Relaxed structures from a DFT study of O2 adsorbed on bare C54-TiSi2(001)

They can include metastable forms and reference structures, such as a clean host or a free molecule. Learned potentials proposed many of the starting structures, and made any amorphous part.

A slab (O2Si64Ti32), relaxed in r2SCAN+rVV10 with the first 48 atoms held:
98
Lattice="12.5473 0 0 -1.763 12.492 0 0 0 23" pbc="T T F"
Si 4.962 0.254 5
Ti 2.242 0.781 5
Si 12.07 1.307 5
Si 9.447 1.816 5
Ti 6.727 2.342 5
Si 4.008 2.869 5
Si 1.384 3.377 5
Ti 11.212 3.904 5
Si 8.493 4.43 5
Si 5.869 4.939 5
Ti 3.15 5.465 5
Si 0.43 5.992 5
Si 10.354 6.5 5
Ti 7.635 7.027 5
Si 4.915 7.553 5
Si 2.292 8.062 5
Ti -0.428 8.588 5
Si 9.4 9.115 5
Si 6.776 9.623 5
Ti 4.057 10.15 5
Si 1.337 10.676 5
Si -1.286 11.184 5
Ti 8.542 11.711 5
Si 5.822 12.238 5
Ti 0 0 7.127
Si 9.828 0.527 7.127
Si 7.204 1.035 7.127
Ti 4.485 1.562 7.127
Si 1.765 2.088 7.127
Si 11.689 2.596 7.127
Ti 8.97 3.123 7.127
Si 6.25 3.65 7.127
Si 3.627 4.158 7.127
Ti 0.907 4.684 7.127
Si 10.735 5.211 7.127
Si 8.112 5.719 7.127
Ti 5.392 6.246 7.127
Si 2.673 6.773 7.127
Si 0.049 7.281 7.127
Ti 9.877 7.808 7.127
Si 7.157 8.334 7.127
Si 4.534 8.842 7.127
Ti 1.815 9.369 7.127
Si -0.905 9.896 7.127
Si 9.019 10.404 7.127
Ti 6.299 10.931 7.127
Si 3.58 11.457 7.127
Si 0.956 11.965 7.127
Ti 6.288 0.001 9.247
Ti 2.758 3.139 9.238
Si 9.886 4.19 9.248
Si 1.826 5.697 9.249
Ti -0.869 6.229 9.248
Ti 8.08 9.365 9.236
Si 9.897 11.396 9.232
Si 3.546 0.543 9.253
Si 8.073 2.07 9.266
Si 5.431 2.529 9.277
Ti 7.171 4.689 9.342
Si 4.496 5.194 9.256
Si 8.934 6.816 9.285
Si 6.303 7.324 9.257
Ti 3.599 7.816 9.347
Si 0.904 8.314 9.261
Si 10.817 8.795 9.283
Si 5.348 9.944 9.293
Si 2.721 10.438 9.269
Ti 0.013 10.934 9.32
Si 7.242 11.913 9.297
Si 0.904 1.129 9.364
Ti 10.746 1.567 9.366
Si 0.027 3.631 9.403
Ti 5.013 3.856 11.333
Si 9.405 12.415 11.328
Ti 8.543 0.724 11.38
Si 2.91 1.816 11.409
Si 10.095 3.099 11.362
Si 7.622 3.159 11.401
Si 2.039 4.345 11.405
Ti 9.344 5.523 11.392
Si 6.616 6.199 11.38
Si 4.1 6.269 11.404
Ti 1.425 6.969 11.37
Si 11.224 7.474 11.411
Si 8.51 8.164 11.444
Ti 5.757 8.635 11.393
Si 3.067 9.328 11.392
Si 0.545 9.447 11.373
Ti 10.403 10.085 11.401
Ti 2.166 11.79 11.389
Si -0.546 12.339 11.412
Si 5.819 1.192 11.464
Si -0.465 5.054 11.482
Si 7.644 10.528 11.469
Si 4.871 11.316 11.479
Ti 0.029 2.232 11.991
O 1.972 2.927 12.476
O 11.84 1.983 13.441

A slab (O2Si64Ti32), relaxed in r2SCAN+rVV10 with the first 48 atoms held:
98
Lattice="12.5473 0 0 -1.763 12.492 0 0 0 23" pbc="T T F"
Si 4.962 0.254 5
Ti 2.242 0.781 5
Si 12.07 1.307 5
Si 9.447 1.816 5
Ti 6.727 2.342 5
Si 4.008 2.869 5
Si 1.384 3.377 5
Ti 11.212 3.904 5
Si 8.493 4.43 5
Si 5.869 4.939 5
Ti 3.15 5.465 5
Si 0.43 5.992 5
Si 10.354 6.5 5
Ti 7.635 7.027 5
Si 4.915 7.553 5
Si 2.292 8.062 5
Ti -0.428 8.588 5
Si 9.4 9.115 5
Si 6.776 9.623 5
Ti 4.057 10.15 5
Si 1.337 10.676 5
Si -1.286 11.184 5
Ti 8.542 11.711 5
Si 5.822 12.238 5
Ti 0 0 7.127
Si 9.828 0.527 7.127
Si 7.204 1.035 7.127
Ti 4.485 1.562 7.127
Si 1.765 2.088 7.127
Si 11.689 2.596 7.127
Ti 8.97 3.123 7.127
Si 6.25 3.65 7.127
Si 3.627 4.158 7.127
Ti 0.907 4.684 7.127
Si 10.735 5.211 7.127
Si 8.112 5.719 7.127
Ti 5.392 6.246 7.127
Si 2.673 6.773 7.127
Si 0.049 7.281 7.127
Ti 9.877 7.808 7.127
Si 7.157 8.334 7.127
Si 4.534 8.842 7.127
Ti 1.815 9.369 7.127
Si -0.905 9.896 7.127
Si 9.019 10.404 7.127
Ti 6.299 10.931 7.127
Si 3.58 11.457 7.127
Si 0.956 11.965 7.127
Si 1.836 5.72 9.242
Ti 11.651 6.253 9.242
Ti 8.103 9.361 9.242
Si 5.371 9.895 9.242
Si 3.55 0.588 9.349
Si 0.929 1.059 9.283
Si 8.041 2.064 9.282
Si 5.419 2.536 9.349
Ti 2.682 3.152 9.268
Si -0.054 3.719 9.287
Si 9.855 4.215 9.257
Ti 7.176 4.689 9.326
Si 4.467 5.199 9.271
Si 8.924 6.817 9.271
Si 6.306 7.302 9.26
Ti 3.603 7.808 9.331
Si 0.901 8.313 9.26
Si 10.83 8.799 9.271
Si 2.739 10.416 9.271
Ti 0.03 10.926 9.326
Si 9.899 11.401 9.257
Si 7.26 11.896 9.287
Ti 4.524 12.463 9.269
Ti 10.758 1.562 9.357
Si 1.841 4.444 11.32
Si 5.367 11.171 11.32
Ti 8.755 0.79 11.385
Ti 0.215 2.333 11.385
Si 10.171 3.144 11.409
Si 7.652 3.205 11.418
Ti 9.302 5.534 11.387
Si 6.594 6.165 11.384
Si 4.065 6.323 11.402
Ti 1.392 6.996 11.384
Si 11.217 7.458 11.438
Si 8.538 8.157 11.438
Ti 5.815 8.619 11.385
Si 3.142 9.293 11.402
Si 0.613 9.45 11.384
Ti 10.452 10.082 11.386
Si -0.445 12.41 11.418
Si 9.583 12.471 11.409
Si 6.144 1.1 11.543
Si 2.826 2.023 11.543
Ti 4.886 3.836 11.451
Si -0.599 5.093 11.503
Si 7.806 10.522 11.503
Ti 2.321 11.779 11.45
O 5.077 0.386 12.606
O 3.893 2.737 12.606

A slab (O2Si64Ti32), relaxed in r2SCAN+rVV10 with the first 48 atoms held:
98
Lattice="12.5473 0 0 -1.763 12.492 0 0 0 23" pbc="T T F"
Si 4.962 0.254 5
Ti 2.242 0.781 5
Si 12.07 1.307 5
Si 9.447 1.816 5
Ti 6.727 2.342 5
Si 4.008 2.869 5
Si 1.384 3.377 5
Ti 11.212 3.904 5
Si 8.493 4.43 5
Si 5.869 4.939 5
Ti 3.15 5.465 5
Si 0.43 5.992 5
Si 10.354 6.5 5
Ti 7.635 7.027 5
Si 4.915 7.553 5
Si 2.292 8.062 5
Ti -0.428 8.588 5
Si 9.4 9.115 5
Si 6.776 9.623 5
Ti 4.057 10.15 5
Si 1.337 10.676 5
Si -1.286 11.184 5
Ti 8.542 11.711 5
Si 5.822 12.238 5
Ti 0 0 7.127
Si 9.828 0.527 7.127
Si 7.204 1.035 7.127
Ti 4.485 1.562 7.127
Si 1.765 2.088 7.127
Si 11.689 2.596 7.127
Ti 8.97 3.123 7.127
Si 6.25 3.65 7.127
Si 3.627 4.158 7.127
Ti 0.907 4.684 7.127
Si 10.735 5.211 7.127
Si 8.112 5.719 7.127
Ti 5.392 6.246 7.127
Si 2.673 6.773 7.127
Si 0.049 7.281 7.127
Ti 9.877 7.808 7.127
Si 7.157 8.334 7.127
Si 4.534 8.842 7.127
Ti 1.815 9.369 7.127
Si -0.905 9.896 7.127
Si 9.019 10.404 7.127
Ti 6.299 10.931 7.127
Si 3.58 11.457 7.127
Si 0.956 11.965 7.127
Si 5.418 2.597 9.146
Ti 10.782 1.552 9.232
Si 1.923 5.7 9.232
Ti -0.877 6.26 9.237
Si 9.062 6.705 9.227
Si 6.239 7.337 9.232
Si 0.871 8.338 9.219
Ti 6.236 0.031 9.299
Si 3.517 0.518 9.264
Si 0.908 1.101 9.261
Si 8.024 2.104 9.272
Ti 2.73 3.114 9.333
Si -0.005 3.688 9.28
Si 9.932 4.088 9.265
Ti 7.226 4.686 9.305
Ti 3.624 7.806 9.306
Si 5.346 9.969 9.291
Si 2.706 10.405 9.251
Ti -0.029 10.949 9.327
Si 9.804 11.49 9.314
Si 7.22 11.973 9.271
Si 10.789 8.809 9.358
Ti 8.079 9.373 9.383
Si 4.544 5.164 9.484
Si 7.602 6.842 11.131
Ti 1.447 7.022 11.29
Si 3.02 9.226 11.334
Ti 8.346 0.819 11.391
Si 3.384 1.65 11.377
Ti 0.405 2.433 11.403
Si 8.025 3.394 11.384
Si 2.006 4.51 11.374
Si -0.322 5.103 11.432
Ti 9.662 5.384 11.391
Ti 5.701 8.572 11.39
Si 0.467 9.371 11.359
Ti 10.412 10.214 11.429
Si 7.3 10.852 11.435
Ti 2.047 11.594 11.385
Si -0.576 12.489 11.384
Si 11.139 0.298 11.461
Si 10.328 2.679 11.468
Ti 5.438 3.494 11.485
Si 11.307 7.524 11.504
Si 4.774 11.137 11.456
Si 5.678 0.82 11.83
Si 4.534 6.139 11.879
Si 8.327 8.884 12.111
O 2.834 5.788 12.224
O 5.144 4.829 12.706

A slab (O2Si64Ti32), relaxed in r2SCAN+rVV10 with the first 48 atoms held:
98
Lattice="12.5473 0 0 -1.763 12.492 0 0 0 23" pbc="T T F"
Si 4.962 0.254 5
Ti 2.242 0.781 5
Si 12.07 1.307 5
Si 9.447 1.816 5
Ti 6.727 2.342 5
Si 4.008 2.869 5
Si 1.384 3.377 5
Ti 11.212 3.904 5
Si 8.493 4.43 5
Si 5.869 4.939 5
Ti 3.15 5.465 5
Si 0.43 5.992 5
Si 10.354 6.5 5
Ti 7.635 7.027 5
Si 4.915 7.553 5
Si 2.292 8.062 5
Ti -0.428 8.588 5
Si 9.4 9.115 5
Si 6.776 9.623 5
Ti 4.057 10.15 5
Si 1.337 10.676 5
Si -1.286 11.184 5
Ti 8.542 11.711 5
Si 5.822 12.238 5
Ti 0 0 7.127
Si 9.828 0.527 7.127
Si 7.204 1.035 7.127
Ti 4.485 1.562 7.127
Si 1.765 2.088 7.127
Si 11.689 2.596 7.127
Ti 8.97 3.123 7.127
Si 6.25 3.65 7.127
Si 3.627 4.158 7.127
Ti 0.907 4.684 7.127
Si 10.735 5.211 7.127
Si 8.112 5.719 7.127
Ti 5.392 6.246 7.127
Si 2.673 6.773 7.127
Si 0.049 7.281 7.127
Ti 9.877 7.808 7.127
Si 7.157 8.334 7.127
Si 4.534 8.842 7.127
Ti 1.815 9.369 7.127
Si -0.905 9.896 7.127
Si 9.019 10.404 7.127
Ti 6.299 10.931 7.127
Si 3.58 11.457 7.127
Si 0.956 11.965 7.127
Ti 6.238 0.03 9.223
Si 8.05 2.059 9.236
Ti 2.687 3.127 9.241
Ti -0.847 6.221 9.233
Si 8.957 6.769 9.24
Si 3.539 0.596 9.294
Si 0.913 1.063 9.259
Ti 10.785 1.551 9.344
Si 5.41 2.575 9.279
Si -0.027 3.682 9.278
Si 9.896 4.156 9.252
Si 4.493 5.185 9.262
Si 1.868 5.672 9.278
Si 6.296 7.336 9.29
Ti 3.604 7.8 9.318
Si 0.921 8.28 9.254
Si 10.843 8.759 9.258
Si 2.721 10.422 9.252
Si 9.838 11.438 9.322
Si 7.227 11.931 9.261
Ti 7.187 4.691 9.351
Ti 8.096 9.377 9.362
Si 5.382 9.973 9.358
Ti 0.031 10.928 9.353
Si 8.919 7.974 11.346
Si 3.252 9.348 11.345
Si 1.382 0.015 11.425
Ti 8.502 0.704 11.356
Si 5.748 1.29 11.395
Ti 0.395 2.391 11.379
Si 10.246 3.03 11.369
Si 7.725 3.16 11.381
Ti 5.007 3.882 11.398
Si -0.409 5.016 11.443
Ti 9.378 5.446 11.371
Si 6.713 6.224 11.41
Si 4.176 6.323 11.383
Ti 1.487 6.977 11.388
Si 0.715 9.406 11.374
Ti 10.583 10.056 11.361
Ti 2.183 11.736 11.375
Si 11.445 0.071 11.483
Si 3.123 1.954 11.468
Si 2.287 4.321 11.451
Si 11.359 7.36 11.485
Ti 6.032 8.772 11.508
Si 4.828 11.47 11.527
Si 8.21 10.443 12.029
O 8.164 12.186 12.373
O 6.992 9.693 12.85

A slab (O2Si64Ti32), relaxed in rev-vdW-DF2 with the first 48 atoms held:
98
Lattice="12.6175 0 0 -1.7729 12.5619 0 0 0 23.1288" pbc="T T F"
Si 4.99 0.255 5.028
Ti 2.255 0.785 5.028
Si 12.138 1.314 5.028
Si 9.5 1.826 5.028
Ti 6.765 2.355 5.028
Si 4.03 2.885 5.028
Si 1.392 3.396 5.028
Ti 11.275 3.926 5.028
Si 8.541 4.455 5.028
Si 5.902 4.967 5.028
Ti 3.168 5.496 5.028
Si 0.432 6.026 5.028
Si 10.412 6.536 5.028
Ti 7.678 7.066 5.028
Si 4.942 7.595 5.028
Si 2.305 8.107 5.028
Ti -0.43 8.636 5.028
Si 9.453 9.166 5.028
Si 6.814 9.677 5.028
Ti 4.08 10.207 5.028
Si 1.344 10.736 5.028
Si -1.293 11.247 5.028
Ti 8.59 11.777 5.028
Si 5.855 12.306 5.028
Ti 0 0 7.167
Si 9.883 0.53 7.167
Si 7.244 1.041 7.167
Ti 4.51 1.571 7.167
Si 1.775 2.1 7.167
Si 11.755 2.611 7.167
Ti 9.02 3.141 7.167
Si 6.285 3.67 7.167
Si 3.647 4.181 7.167
Ti 0.912 4.71 7.167
Si 10.795 5.24 7.167
Si 8.157 5.751 7.167
Ti 5.422 6.281 7.167
Si 2.688 6.811 7.167
Si 0.049 7.322 7.167
Ti 9.932 7.852 7.167
Si 7.197 8.381 7.167
Si 4.559 8.892 7.167
Ti 1.825 9.421 7.167
Si -0.91 9.951 7.167
Si 9.069 10.462 7.167
Ti 6.334 10.992 7.167
Si 3.6 11.521 7.167
Si 0.961 12.032 7.167
Si 3.6 0.511 9.3
Si 0.914 1.046 9.323
Si 8.11 2.077 9.316
Si -0.029 3.733 9.328
Si 9.922 4.209 9.312
Si 4.511 5.234 9.336
Si 1.83 5.766 9.291
Ti 11.714 6.292 9.299
Si 8.982 6.855 9.34
Si 6.339 7.345 9.316
Ti 3.627 7.855 9.344
Si 0.893 8.375 9.309
Si 10.871 8.86 9.341
Ti 8.138 9.417 9.302
Si 5.406 9.976 9.342
Si 2.762 10.451 9.306
Si 9.927 11.49 9.315
Si 7.284 11.983 9.34
Ti 4.545 12.551 9.299
Ti 10.826 1.571 9.397
Si 5.458 2.579 9.371
Ti 2.71 3.132 9.425
Ti 7.235 4.709 9.372
Ti 0.023 10.994 9.369
Ti 8.614 0.742 11.445
Ti 0.385 2.407 11.415
Si 10.274 3.066 11.448
Si 7.682 3.191 11.448
Si 2.091 4.604 11.39
Ti 9.403 5.53 11.447
Si 6.66 6.162 11.439
Ti 1.39 7.076 11.448
Si 3.119 9.266 11.44
Si 0.552 9.559 11.438
Ti 2.264 11.761 11.423
Si 11.356 0.07 11.463
Si 5.79 1.21 11.484
Si -0.494 5.057 11.522
Si 4.08 6.433 11.453
Si 11.275 7.504 11.512
Si 8.585 8.202 11.522
Ti 5.827 8.65 11.465
Ti 10.455 10.176 11.456
Si 7.687 10.637 11.521
Si 5.011 11.294 11.476
Si -0.466 12.474 11.479
Si 3.156 1.669 11.562
Ti 4.936 3.894 11.575
O 3.093 2.263 13.209
O 4.072 3.346 13.178

A slab (O2Si64Ti32), relaxed in vdW-DF2 with the first 48 atoms held:
98
Lattice="12.8861 0 0 -1.8106 12.8293 0 0 0 23.621" pbc="T T F"
Si 5.096 0.261 5.135
Ti 2.303 0.802 5.135
Si 12.396 1.342 5.135
Si 9.702 1.865 5.135
Ti 6.909 2.405 5.135
Si 4.116 2.946 5.135
Si 1.421 3.468 5.135
Ti 11.515 4.009 5.135
Si 8.722 4.55 5.135
Si 6.028 5.072 5.135
Ti 3.235 5.613 5.135
Si 0.442 6.154 5.135
Si 10.634 6.676 5.135
Ti 7.841 7.217 5.135
Si 5.048 7.757 5.135
Si 2.354 8.28 5.135
Ti -0.44 8.82 5.135
Si 9.654 9.361 5.135
Si 6.959 9.883 5.135
Ti 4.166 10.424 5.135
Si 1.373 10.964 5.135
Si -1.321 11.486 5.135
Ti 8.773 12.027 5.135
Si 5.979 12.568 5.135
Ti 0 0 7.319
Si 10.093 0.541 7.319
Si 7.399 1.063 7.319
Ti 4.606 1.604 7.319
Si 1.813 2.144 7.319
Si 12.005 2.666 7.319
Ti 9.212 3.207 7.319
Si 6.419 3.749 7.319
Si 3.725 4.27 7.319
Ti 0.931 4.811 7.319
Si 11.025 5.352 7.319
Si 8.331 5.873 7.319
Ti 5.538 6.415 7.319
Si 2.745 6.956 7.319
Si 0.05 7.478 7.319
Ti 10.144 8.019 7.319
Si 7.35 8.559 7.319
Si 4.656 9.081 7.319
Ti 1.864 9.622 7.319
Si -0.929 10.163 7.319
Si 9.262 10.685 7.319
Ti 6.469 11.226 7.319
Si 3.677 11.766 7.319
Si 0.982 12.288 7.319
Si 8.373 2.06 9.423
Si 1.861 5.836 9.442
Si 9.216 6.936 9.418
Si 3.769 0.475 9.478
Si 0.944 1.003 9.483
Si 5.412 2.709 9.486
Ti 7.422 4.745 9.541
Si 4.656 5.417 9.513
Si 6.525 7.401 9.519
Ti 3.666 8.045 9.542
Si 0.996 8.503 9.451
Si 10.998 9.134 9.481
Si 2.881 10.615 9.546
Si 10.106 11.86 9.498
Si 7.457 12.192 9.498
Ti 11.007 1.67 9.562
Ti 2.754 3.154 9.591
Si -0.151 3.827 9.565
Si 10.19 4.307 9.593
Ti -0.904 6.451 9.636
Ti 8.321 9.606 9.551
Si 5.479 10.157 9.569
Ti 0.088 11.185 9.551
Ti 4.68 12.819 9.605
Si 6.962 2.543 11.339
Si -0.453 8.874 11.443
Ti 0.564 2.394 11.541
Si 2.253 4.683 11.532
Ti 8.8 0.687 11.607
Ti 9.4 5.88 11.63
Si 4.23 6.621 11.648
Ti 1.403 7.078 11.623
Ti 6.184 8.726 11.625
Ti 10.546 10.554 11.607
Ti 2.421 12.063 11.616
Si 11.731 0.3 11.656
Si 9.472 3.248 11.735
Ti 4.901 4.025 11.745
Si 6.658 6.079 11.726
Si 2.081 9.532 11.723
Si -0.489 12.624 11.675
Si 3.052 1.533 11.816
Si 7.783 11.038 11.808
Si 5.252 11.211 11.815
Si -0.166 4.797 11.979
Si 8.686 8.931 12.254
Si 6.292 0.48 12.527
Si 11.701 6.785 12.552
O 3.129 2.228 13.435
O 4.174 3.325 13.372

A slab (O2Si64Ti32), relaxed in optB88-vdW with the first 48 atoms held:
98
Lattice="12.6778 0 0 -1.7814 12.6219 0 0 0 23.2392" pbc="T T F"
Si 5.014 0.257 5.052
Ti 2.265 0.789 5.052
Si 12.195 1.321 5.052
Si 9.545 1.835 5.052
Ti 6.797 2.366 5.052
Si 4.05 2.899 5.052
Si 1.398 3.412 5.052
Ti 11.329 3.945 5.052
Si 8.581 4.476 5.052
Si 5.93 4.99 5.052
Ti 3.183 5.522 5.052
Si 0.434 6.054 5.052
Si 10.462 6.568 5.052
Ti 7.714 7.1 5.052
Si 4.966 7.632 5.052
Si 2.316 8.146 5.052
Ti -0.433 8.677 5.052
Si 9.498 9.21 5.052
Si 6.847 9.723 5.052
Ti 4.099 10.256 5.052
Si 1.351 10.787 5.052
Si -1.299 11.3 5.052
Ti 8.631 11.833 5.052
Si 5.883 12.365 5.052
Ti 0 0 7.201
Si 9.93 0.532 7.201
Si 7.279 1.046 7.201
Ti 4.532 1.578 7.201
Si 1.783 2.11 7.201
Si 11.811 2.623 7.201
Ti 9.063 3.156 7.201
Si 6.315 3.688 7.201
Si 3.665 4.201 7.201
Ti 0.916 4.733 7.201
Si 10.847 5.265 7.201
Si 8.196 5.779 7.201
Ti 5.448 6.311 7.201
Si 2.701 6.843 7.201
Si 0.049 7.357 7.201
Ti 9.98 7.889 7.201
Si 7.231 8.421 7.201
Si 4.581 8.934 7.201
Ti 1.834 9.466 7.201
Si -0.914 9.999 7.201
Si 9.113 10.512 7.201
Ti 6.364 11.045 7.201
Si 3.617 11.576 7.201
Si 0.966 12.089 7.201
Si 3.617 0.516 9.333
Si 1.841 5.786 9.329
Ti 11.769 6.321 9.332
Si 0.899 8.413 9.347
Ti 8.178 9.461 9.336
Si 2.773 10.503 9.341
Ti 4.566 12.611 9.328
Si 0.91 1.055 9.361
Si 8.151 2.084 9.356
Si 5.486 2.584 9.416
Si -0.033 3.759 9.364
Si 9.964 4.233 9.353
Ti 7.271 4.73 9.42
Si 4.538 5.252 9.373
Si 9.024 6.897 9.383
Si 6.366 7.381 9.355
Ti 3.646 7.892 9.397
Si 10.924 8.891 9.384
Si 5.432 10.035 9.389
Ti 0.022 11.048 9.422
Si 9.979 11.541 9.356
Si 7.32 12.031 9.381
Ti 10.877 1.578 9.452
Ti 2.721 3.147 9.47
Ti 0.371 2.429 11.441
Si 2.08 4.625 11.438
Ti 2.262 11.826 11.449
Si 11.417 0.036 11.518
Ti 8.668 0.737 11.476
Si 5.82 1.189 11.535
Si 10.306 3.108 11.501
Si 7.726 3.179 11.501
Ti 9.441 5.567 11.481
Si 6.696 6.217 11.489
Si 4.118 6.424 11.494
Ti 1.42 7.111 11.48
Ti 5.841 8.696 11.497
Si 3.124 9.347 11.487
Si 0.567 9.579 11.484
Ti 10.521 10.215 11.487
Si 5.027 11.381 11.534
Si -0.479 12.572 11.529
Si 3.167 1.682 11.621
Ti 4.977 3.909 11.616
Si -0.493 5.111 11.592
Si 11.358 7.49 11.588
Si 8.608 8.284 11.595
Si 7.733 10.652 11.592
O 4.131 3.356 13.227
O 3.135 2.276 13.266

A slab (O2Si64Ti32), relaxed in RPBE with the first 48 atoms held:
98
Lattice="12.7079 0 0 -1.7856 12.6519 0 0 0 23.2944" pbc="T T F"
Si 5.026 0.257 5.064
Ti 2.271 0.791 5.064
Si 12.225 1.324 5.064
Si 9.568 1.839 5.064
Ti 6.813 2.372 5.064
Si 4.059 2.906 5.064
Si 1.402 3.42 5.064
Ti 11.355 3.954 5.064
Si 8.602 4.487 5.064
Si 5.944 5.002 5.064
Ti 3.19 5.535 5.064
Si 0.435 6.069 5.064
Si 10.486 6.583 5.064
Ti 7.733 7.117 5.064
Si 4.978 7.65 5.064
Si 2.321 8.165 5.064
Ti -0.433 8.698 5.064
Si 9.52 9.232 5.064
Si 6.863 9.746 5.064
Ti 4.109 10.28 5.064
Si 1.354 10.813 5.064
Si -1.302 11.327 5.064
Ti 8.651 11.861 5.064
Si 5.896 12.395 5.064
Ti 0 0 7.218
Si 9.954 0.534 7.218
Si 7.296 1.048 7.218
Ti 4.542 1.582 7.218
Si 1.788 2.115 7.218
Si 11.839 2.629 7.218
Ti 9.085 3.163 7.218
Si 6.33 3.697 7.218
Si 3.673 4.211 7.218
Ti 0.919 4.744 7.218
Si 10.872 5.278 7.218
Si 8.216 5.792 7.218
Ti 5.461 6.326 7.218
Si 2.707 6.86 7.218
Si 0.05 7.374 7.218
Ti 10.003 7.908 7.218
Si 7.249 8.441 7.218
Si 4.592 8.955 7.218
Ti 1.838 9.489 7.218
Si -0.917 10.023 7.218
Si 9.134 10.537 7.218
Ti 6.38 11.071 7.218
Si 3.626 11.604 7.218
Si 0.968 12.118 7.218
Si 3.619 0.519 9.374
Si 0.925 1.057 9.388
Si 8.166 2.09 9.381
Si 5.504 2.599 9.439
Si -0.033 3.761 9.397
Si 9.995 4.242 9.378
Ti 7.286 4.743 9.439
Si 4.54 5.268 9.406
Si 1.851 5.807 9.357
Ti 11.798 6.337 9.361
Si 9.041 6.905 9.41
Si 6.388 7.399 9.381
Ti 3.653 7.91 9.409
Si 0.896 8.433 9.375
Si 10.954 8.923 9.411
Ti 8.196 9.484 9.365
Si 5.44 10.047 9.411
Si 2.784 10.528 9.371
Ti 0.025 11.072 9.438
Si 9.996 11.57 9.381
Si 7.341 12.067 9.411
Ti 4.576 12.641 9.36
Ti 10.905 1.581 9.465
Ti 2.73 3.153 9.496
Si 11.446 0.06 11.537
Ti 8.674 0.746 11.529
Ti 0.381 2.424 11.497
Si 10.343 3.096 11.523
Si 7.744 3.206 11.523
Si 2.09 4.64 11.467
Ti 9.473 5.57 11.534
Si 6.708 6.22 11.514
Si 4.112 6.471 11.527
Ti 1.399 7.126 11.531
Si 3.141 9.341 11.514
Si 0.56 9.614 11.512
Ti 10.527 10.246 11.542
Ti 2.286 11.847 11.506
Si -0.463 12.58 11.549
Si 5.838 1.221 11.552
Si -0.499 5.093 11.596
Si 11.351 7.559 11.587
Si 8.646 8.259 11.597
Ti 5.871 8.716 11.551
Si 7.74 10.715 11.595
Si 5.052 11.374 11.551
Si 3.2 1.69 11.664
Ti 4.977 3.921 11.673
O 3.164 2.269 13.333
O 4.151 3.352 13.307

A slab (O2Si64Ti32), relaxed in rev-vdW-DF2 with the first 48 atoms held:
98
Lattice="12.6175 0 0 -1.7729 12.5619 0 0 0 23.1288" pbc="T T F"
Si 4.99 0.255 5.028
Ti 2.255 0.785 5.028
Si 12.138 1.314 5.028
Si 9.5 1.826 5.028
Ti 6.765 2.355 5.028
Si 4.03 2.885 5.028
Si 1.392 3.396 5.028
Ti 11.275 3.926 5.028
Si 8.541 4.455 5.028
Si 5.902 4.967 5.028
Ti 3.168 5.496 5.028
Si 0.432 6.026 5.028
Si 10.412 6.536 5.028
Ti 7.678 7.066 5.028
Si 4.942 7.595 5.028
Si 2.305 8.107 5.028
Ti -0.43 8.636 5.028
Si 9.453 9.166 5.028
Si 6.814 9.677 5.028
Ti 4.08 10.207 5.028
Si 1.344 10.736 5.028
Si -1.293 11.247 5.028
Ti 8.59 11.777 5.028
Si 5.855 12.306 5.028
Ti 0 0 7.167
Si 9.883 0.53 7.167
Si 7.244 1.041 7.167
Ti 4.51 1.571 7.167
Si 1.775 2.1 7.167
Si 11.755 2.611 7.167
Ti 9.02 3.141 7.167
Si 6.285 3.67 7.167
Si 3.647 4.181 7.167
Ti 0.912 4.71 7.167
Si 10.795 5.24 7.167
Si 8.157 5.751 7.167
Ti 5.422 6.281 7.167
Si 2.688 6.811 7.167
Si 0.049 7.322 7.167
Ti 9.932 7.852 7.167
Si 7.197 8.381 7.167
Si 4.559 8.892 7.167
Ti 1.825 9.421 7.167
Si -0.91 9.951 7.167
Si 9.069 10.462 7.167
Ti 6.334 10.992 7.167
Si 3.6 11.521 7.167
Si 0.961 12.032 7.167
Si 5.454 2.597 9.204
Ti 6.283 0.024 9.347
Si 3.564 0.512 9.318
Si 0.922 1.082 9.306
Ti 10.846 1.561 9.281
Si 8.078 2.124 9.325
Si 0.022 3.671 9.313
Si 9.984 4.104 9.306
Si 1.922 5.728 9.287
Ti -0.889 6.302 9.331
Si 9.113 6.778 9.285
Si 6.265 7.375 9.287
Si 0.874 8.392 9.277
Si 5.378 10.019 9.335
Si 2.724 10.445 9.309
Si 9.861 11.562 9.35
Si 7.252 12.046 9.321
Ti 2.76 3.125 9.383
Ti 7.269 4.716 9.354
Ti 3.639 7.836 9.353
Si 10.824 8.905 9.374
Ti 8.11 9.438 9.426
Ti -0.016 11.006 9.364
Si 4.574 5.212 9.54
Si 7.622 6.838 11.213
Ti 8.398 0.84 11.442
Si 3.402 1.657 11.447
Si 2.059 4.507 11.437
Si -0.315 4.935 11.415
Ti 9.736 5.43 11.418
Ti 1.361 7.041 11.351
Ti 5.745 8.632 11.446
Si 3.019 9.223 11.409
Si 0.426 9.44 11.432
Ti 2.089 11.645 11.438
Si -0.522 12.507 11.427
Si 11.2 0.321 11.518
Ti 0.449 2.392 11.456
Si 10.405 2.735 11.511
Si 8.046 3.446 11.46
Ti 5.437 3.54 11.538
Si 11.156 7.732 11.527
Ti 10.423 10.305 11.479
Si 7.383 10.934 11.505
Si 4.817 11.192 11.519
Si 5.734 0.837 11.871
Si 4.532 6.225 11.953
Si 8.384 8.926 12.152
O 2.809 5.853 12.287
O 5.14 4.881 12.762
